Relaxed crystal structures

InGa7As8 (F-43m), relaxed in r2SCAN:
{"group": "F-43m", "cell": {"a": 11.448}, "sites": [["In", "4a", 0, 0, 0], ["Ga", "4b", 0.5, 0.5, 0.5], ["Ga", "24g", 0.0001, 0.25, 0.25], ["As", "16e", 0.1298, 0.1298, 0.1298], ["As", "16e", 0.625, 0.625, 0.625]]}

CuGa3As2Te2 (P-4m2), relaxed in r2SCAN:
{"group": "P-4m2", "cell": {"a": 4.117, "c": 11.782}, "sites": [["Cu", "1a", 0, 0, 0], ["Ga", "1d", 0, 0, 0.5], ["Ga", "2f", 0.5, 0.5, 0.2654], ["As", "2g", 0, 0.5, 0.3823], ["Te", "2g", 0, 0.5, 0.8739]]}

InGaSb2 (I-42d), relaxed in r2SCAN:
{"group": "I-42d", "cell": {"a": 6.352, "c": 12.626}, "sites": [["In", "4a", 0, 0, 0], ["Ga", "4b", 0, 0, 0.5], ["Sb", "8d", 0.2727, 0.25, 0.125]]}

HgGa2Te4 (I-4), relaxed in r2SCAN:
{"group": "I-4", "cell": {"a": 6.216, "c": 11.846}, "sites": [["Hg", "2a", 0, 0, 0], ["Ga", "2b", 0, 0, 0.5], ["Ga", "2c", 0, 0.5, 0.25], ["Te", "8g", 0.2253, 0.2456, 0.6381]]}

Co4ZnGa11 (P2/m), relaxed in r2SCAN:
{"group": "P2/m", "cell": {"a": 6.18, "b": 6.32, "c": 6.237, "beta": 90.1}, "sites": [["Co", "2m", 0.1585, 0, 0.6478], ["Co", "2n", 0.3443, 0.5, 0.1569], ["Zn", "1a", 0, 0, 0], ["Ga", "1b", 0, 0.5, 0], ["Ga", "1g", 0.5, 0, 0.5], ["Ga", "1h", 0.5, 0.5, 0.5], ["Ga", "4o", 0.1497, 0.2357, 0.3391], ["Ga", "4o", 0.346, 0.254, 0.8506]]}
